Relaxed structures: Pmn21 Ag3PS4(110) on Fdd2 TiP2S6(110)

2 cells of Ag3PS4(110) on 1 of TiP2S6(110), with [001] along [1-10]; the film is strained by +3.6% and +3.2% in the plane and −4.4% along its normal. The learned potential PET-MAD placed the film on the substrate, for up to three pairs of terminations. DFT then relaxed up to 6 Å on each side of the interface, with the rest of the substrate held and the rest of the film rigid, and the same atoms of each slab alone.

The interface (60 Ag, 44 P, 152 S and 12 Ti atoms), relaxed in r2SCAN+rVV10:
268
Lattice="6.7234 0 0 0 21.0637 0 0 0 57.6" pbc="T T F"
S 5.022 15.742 6.596
S 4.814 12.388 6.833
S 1.912 14.223 6.846
P 3.812 14.361 7.174
S 1.493 6.889 7.263
S 4.95 8.815 7.321
S 1.944 10.344 7.261
P 1.526 8.688 8.301
Ti 4.107 10.923 8.31
P 6.114 8.797 8.946
P 4.075 14.108 9.396
Ti 1.368 6.149 9.459
S 0.266 4.04 9.825
S 3.133 12.355 9.936
S 2.817 1.65 9.994
S 3.351 4.986 10.037
S 5.829 10.479 9.983
S 6.043 14.176 9.963
S 5.968 7.073 10.059
S 2.458 8.289 10.051
S 0.046 20.786 10.134
S 6.518 17.447 10.285
S 3.131 19.415 10.272
S 3.189 15.631 10.408
P 2.095 3.449 10.496
P 6.372 19.184 11.299
Ti 5.274 15.76 11.569
Ti 1.937 21.037 11.643
P 4.254 19.194 11.936
P 2.033 3.409 12.72
S 0.65 15.524 12.9
S 4.094 17.452 12.935
S 0.743 19.42 12.994
S 3.872 20.79 13.103
S 1.149 1.654 13.222
S 3.992 3.622 13.157
S 0.572 12.186 13.167
S 4.451 14.154 13.233
S 4.572 10.259 13.286
S 0.977 8.888 13.396
S 1.07 4.993 13.49
S 4.35 6.92 13.454
P 6.41 13.94 13.669
P 4.195 8.674 14.46
Ti 3.138 5.261 14.766
Ti 6.5 10.526 14.766
P 2.082 8.674 15.071
P 6.59 13.94 15.862
S 5.207 4.993 16.042
S 1.927 6.92 16.077
S 5.3 8.888 16.136
S 1.705 10.259 16.245
S 5.128 1.654 16.309
S 1.826 14.154 16.299
S 2.284 3.622 16.375
S 5.705 12.186 16.364
S 2.405 20.79 16.428
S 5.534 19.42 16.538
S 5.627 15.524 16.632
S 2.183 17.452 16.597
P 4.244 3.409 16.811
P 2.028 19.206 17.602
Ti 0.972 15.792 17.908
Ti 4.333 21.058 17.908
P 6.638 19.206 18.213
P 4.423 3.409 19.004
S 3.04 15.524 19.184
S 6.484 17.452 19.219
S 3.133 19.42 19.278
S 6.382 3.622 19.441
S 6.262 20.79 19.388
S 3.538 1.654 19.506
S 2.962 12.186 19.452
S 0.118 14.154 19.517
S 0.239 10.259 19.57
S 0.016 6.92 19.739
S 3.367 8.888 19.68
S 3.46 4.993 19.774
P 2.077 13.94 19.954
P 6.577 8.664 20.742
Ti 2.169 10.504 21.035
Ti 5.547 5.229 21.09
P 4.465 8.656 21.375
P 2.037 13.979 22.179
S 0.929 5.126 22.275
S 4.311 6.907 22.379
S 0.971 8.895 22.416
S 4.819 17.621 22.433
S 4.059 10.246 22.548
S 0.763 15.506 22.626
S 1.603 18.841 22.6
S 5.03 21.051 22.605
S 4.815 3.641 22.74
S 1.321 12.169 22.686
S 1.046 1.836 22.75
S 3.858 14.581 22.847
Ti 2.737 16.699 23.149
P 0.069 3.58 23.248
P 4.719 19.333 23.583
Ti 0.075 0.296 24.278
P 2.638 19.209 24.311
S 5.871 19.285 25.229
S 2.701 17.422 25.361
S 2.199 20.844 25.388
P 0.367 3.829 25.462
S 6.165 1.772 25.789
S 2.249 3.867 25.828
S 5.736 5.106 26.105
S 3.419 11.908 27.863
S 3.665 1.463 28.108
S 0.017 8.958 28.083
S 0.157 19.519 28.179
Ag 6.235 0.967 28.334
Ag 5.783 11.279 28.376
Ag 6.255 4.904 28.532
Ag 2.274 9.821 28.619
Ag 2.328 20.544 28.571
S 3.386 15.04 28.964
S 0.605 13.206 29.099
P 2.686 13.146 29.334
S 0.797 2.85 29.449
S 3.724 4.5 29.386
P 2.882 2.679 29.569
Ag 5.741 15.079 29.668
S 4 8.373 29.938
S 4.093 18.912 29.866
P 6.061 8.448 29.951
P 6.141 18.977 30.014
S 0.038 6.548 30.417
S 0.191 17.108 30.496
Ag 2.707 16.853 30.622
Ag 2.506 6.321 30.653
Ag 5.774 12.226 31.106
Ag 5.819 1.588 31.165
S 3.237 12.481 31.23
S 0.082 9.84 31.32
S 3.315 1.853 31.431
S 0.163 20.345 31.381
Ag 2.756 20.385 31.519
Ag 2.666 9.913 31.557
Ag 6.136 5.658 32.787
Ag 6.134 16.188 32.803
S 0.015 3.161 32.976
S 3.58 5.983 32.973
S 0.015 13.692 32.976
S 3.58 16.514 32.973
Ag 2.472 3.744 33.069
Ag 2.472 14.276 33.069
Ag 5.879 9.389 33.609
Ag 5.879 19.921 33.609
S 3.405 9.222 33.95
S 3.405 19.753 33.95
S 0.683 7.327 34.292
P 2.725 7.292 34.324
P 2.725 17.824 34.324
S 0.683 17.859 34.292
P 6.086 2.582 34.847
P 6.086 13.114 34.847
S 4.044 2.541 34.874
S 4.044 13.073 34.874
S 0.045 0.65 35.217
S 0.045 11.182 35.217
Ag 2.512 0.473 35.568
Ag 2.512 11.005 35.568
Ag 5.835 6.133 36.091
Ag 5.835 16.665 36.091
S 0.215 3.892 36.197
S 3.376 6.71 36.194
S 0.215 14.424 36.197
S 3.376 17.242 36.194
Ag 2.81 4.198 36.398
Ag 2.81 14.73 36.398
Ag 6.171 10.424 37.617
Ag 6.171 20.955 37.617
S 3.58 0.204 37.829
S 0.015 7.914 37.831
S 3.58 10.736 37.829
S 0.015 18.446 37.831
Ag 2.472 8.498 37.925
Ag 2.472 19.03 37.925
Ag 5.879 3.611 38.465
Ag 5.879 14.143 38.465
S 3.405 3.444 38.805
S 3.405 13.975 38.805
S 0.683 1.549 39.148
S 0.683 12.081 39.148
P 2.725 1.514 39.18
P 2.725 12.046 39.18
S 4.044 7.295 39.73
P 6.086 7.336 39.703
S 4.044 17.827 39.73
P 6.086 17.868 39.703
S 0.045 5.404 40.073
S 0.045 15.935 40.073
Ag 2.512 5.227 40.424
Ag 2.512 15.759 40.424
Ag 5.835 0.355 40.947
Ag 5.835 10.887 40.947
S 3.376 0.932 41.05
S 3.376 11.464 41.05
S 0.215 8.646 41.053
S 0.215 19.177 41.053
Ag 2.81 8.952 41.253
Ag 2.81 19.484 41.253
Ag 6.171 4.646 42.473
Ag 6.171 15.177 42.473
S 0.015 2.136 42.687
S 3.58 4.958 42.685
S 0.015 12.668 42.687
S 3.58 15.49 42.685
Ag 2.472 2.72 42.78
Ag 2.472 13.252 42.78
Ag 5.879 8.365 43.321
Ag 5.879 18.897 43.321
S 3.405 8.197 43.661
S 3.405 18.729 43.661
S 0.683 6.303 44.004
P 2.725 6.268 44.035
S 0.683 16.835 44.004
P 2.725 16.799 44.035
S 4.044 1.517 44.585
P 6.086 1.558 44.558
S 4.044 12.049 44.585
P 6.086 12.09 44.558
S 0.045 10.158 44.928
S 0.045 20.689 44.928
Ag 2.512 9.981 45.279
Ag 2.512 20.512 45.279
Ag 5.835 5.109 45.802
Ag 5.835 15.641 45.802
S 0.215 2.868 45.908
S 3.376 5.686 45.905
S 0.215 13.399 45.908
S 3.376 16.218 45.905
Ag 2.81 3.174 46.109
Ag 2.81 13.706 46.109
Ag 6.051 9.434 47.311
Ag 6.051 19.966 47.311
S 3.461 9.506 47.545
S 3.461 20.038 47.545
S 6.612 6.895 47.65
S 6.612 17.427 47.65
Ag 2.43 7.147 47.783
Ag 2.43 17.679 47.783
Ag 6.069 2.666 48.264
Ag 6.069 13.198 48.264
S 3.563 2.225 48.394
S 3.563 12.757 48.394
P 2.729 0.389 48.893
S 0.683 0.5 48.899
P 2.729 10.921 48.893
S 0.683 11.031 48.899
Ag 2.408 4.303 49.121
Ag 2.408 14.835 49.121
P 6.072 6.248 49.554
P 6.072 16.78 49.554
S 4.009 6.153 49.797
S 4.009 16.685 49.797
S 0.084 4.375 49.929
S 0.084 14.907 49.929
Ag 5.665 9.557 50.23
Ag 5.665 20.089 50.23
Ag 2.488 8.09 50.494
Ag 2.488 18.622 50.494
S 3.416 10.427 50.765
S 3.416 20.959 50.765
S 0.1 7.497 50.997
S 0.1 18.029 50.997

The strained slab of Pmn21 Ag3PS4(110) alone (60 Ag, 20 P and 80 S atoms), relaxed in r2SCAN+rVV10:
160
Lattice="6.7234 0 0 0 21.0637 0 0 0 38.4" pbc="T T F"
S 3.441 1.353 7.655
S 3.441 11.885 7.655
S 0.025 8.942 7.871
S 0.025 19.474 7.871
Ag 5.816 0.747 8.157
Ag 5.816 11.279 8.157
Ag 2.268 9.824 8.403
Ag 2.268 20.356 8.403
S 3.412 4.489 8.725
S 3.412 15.021 8.725
S 0.621 2.68 8.857
S 0.621 13.212 8.857
P 2.699 2.607 9.106
P 2.7 13.138 9.106
Ag 5.761 4.546 9.454
Ag 5.761 15.078 9.454
S 4.018 8.365 9.735
P 6.072 8.458 9.745
S 4.018 18.897 9.735
P 6.072 18.99 9.745
S 0.15 6.614 10.276
S 0.15 17.146 10.276
Ag 2.652 6.227 10.378
Ag 2.652 16.759 10.378
Ag 5.766 1.72 10.863
Ag 5.766 12.252 10.863
S 3.233 1.955 11.012
S 3.233 12.487 11.012
S 0.083 9.878 11.088
S 0.083 20.41 11.088
Ag 2.669 9.941 11.321
Ag 2.669 20.473 11.321
Ag 6.111 5.666 12.575
Ag 6.111 16.198 12.575
S 6.723 3.177 12.73
S 3.564 5.999 12.727
S 6.723 13.709 12.73
S 3.564 16.531 12.727
Ag 2.457 3.761 12.823
Ag 2.457 14.293 12.823
Ag 5.864 9.406 13.363
Ag 5.864 19.938 13.363
S 3.389 9.238 13.703
S 3.389 19.77 13.703
S 0.667 7.344 14.046
S 0.667 17.876 14.046
P 2.709 7.308 14.078
P 2.709 17.84 14.078
S 4.029 2.558 14.628
P 6.071 2.599 14.601
S 4.029 13.09 14.628
P 6.071 13.131 14.601
S 0.03 0.666 14.971
S 0.03 11.198 14.971
Ag 2.497 0.49 15.322
Ag 2.497 11.021 15.322
Ag 5.82 6.15 15.845
Ag 5.82 16.682 15.845
S 3.361 6.726 15.948
S 3.361 17.258 15.948
S 0.199 3.908 15.951
S 0.199 14.44 15.951
Ag 2.794 4.215 16.152
Ag 2.794 14.747 16.152
Ag 6.156 10.44 17.371
Ag 6.156 20.972 17.371
S 3.564 0.221 17.583
S 6.723 7.931 17.585
S 3.564 10.753 17.583
S 6.723 18.463 17.585
Ag 2.457 8.515 17.679
Ag 2.457 19.047 17.679
Ag 5.864 3.628 18.219
Ag 5.864 14.16 18.219
S 3.389 3.46 18.559
S 3.389 13.992 18.559
P 2.709 1.53 18.933
S 0.667 1.566 18.902
S 0.667 12.098 18.902
P 2.709 12.062 18.933
S 4.029 7.312 19.484
P 6.071 7.353 19.456
S 4.029 17.843 19.484
P 6.071 17.884 19.456
S 0.03 5.42 19.826
S 0.03 15.952 19.826
Ag 2.497 5.243 20.177
Ag 2.497 15.775 20.177
Ag 5.82 0.372 20.7
Ag 5.82 10.904 20.7
S 3.361 0.949 20.803
S 0.199 8.662 20.807
S 3.361 11.48 20.803
S 0.199 19.194 20.807
Ag 2.794 8.969 21.007
Ag 2.794 19.501 21.007
Ag 6.156 4.662 22.227
Ag 6.156 15.194 22.227
S 6.723 2.153 22.441
S 3.564 4.975 22.438
S 6.723 12.685 22.441
S 3.564 15.507 22.438
Ag 2.457 2.737 22.534
Ag 2.457 13.268 22.534
Ag 5.864 8.382 23.074
Ag 5.864 18.914 23.074
S 3.389 8.214 23.415
S 3.389 18.746 23.415
S 0.667 6.32 23.758
P 2.709 6.284 23.789
P 2.709 16.816 23.789
S 0.667 16.852 23.758
S 4.029 1.534 24.339
P 6.071 1.575 24.312
S 4.029 12.066 24.339
P 6.071 12.106 24.312
S 0.03 10.174 24.682
S 0.03 20.706 24.682
Ag 2.497 9.997 25.033
Ag 2.497 20.529 25.033
Ag 5.82 5.126 25.556
Ag 5.82 15.658 25.556
S 0.199 2.884 25.662
S 3.361 5.702 25.659
S 0.199 13.416 25.662
S 3.361 16.234 25.659
Ag 2.794 3.191 25.863
Ag 2.794 13.723 25.863
Ag 6.035 9.451 27.065
Ag 6.035 19.983 27.065
S 3.446 9.523 27.299
S 3.446 20.055 27.299
S 6.596 6.912 27.404
S 6.596 17.444 27.404
Ag 2.414 7.164 27.537
Ag 2.414 17.696 27.537
Ag 6.053 2.683 28.018
Ag 6.053 13.214 28.018
S 3.548 2.242 28.148
S 3.548 12.774 28.148
P 2.713 0.405 28.647
P 2.713 10.937 28.647
S 0.668 0.516 28.652
S 0.668 11.048 28.652
Ag 2.393 4.32 28.875
Ag 2.393 14.851 28.875
P 6.056 6.265 29.307
P 6.056 16.797 29.307
S 3.994 6.17 29.551
S 3.994 16.701 29.551
S 0.068 4.392 29.683
S 0.068 14.924 29.683
Ag 5.65 9.573 29.984
Ag 5.65 20.105 29.984
Ag 2.473 8.107 30.248
Ag 2.473 18.639 30.248
S 3.4 10.444 30.519
S 3.4 20.976 30.519
S 0.085 7.514 30.751
S 0.085 18.046 30.751
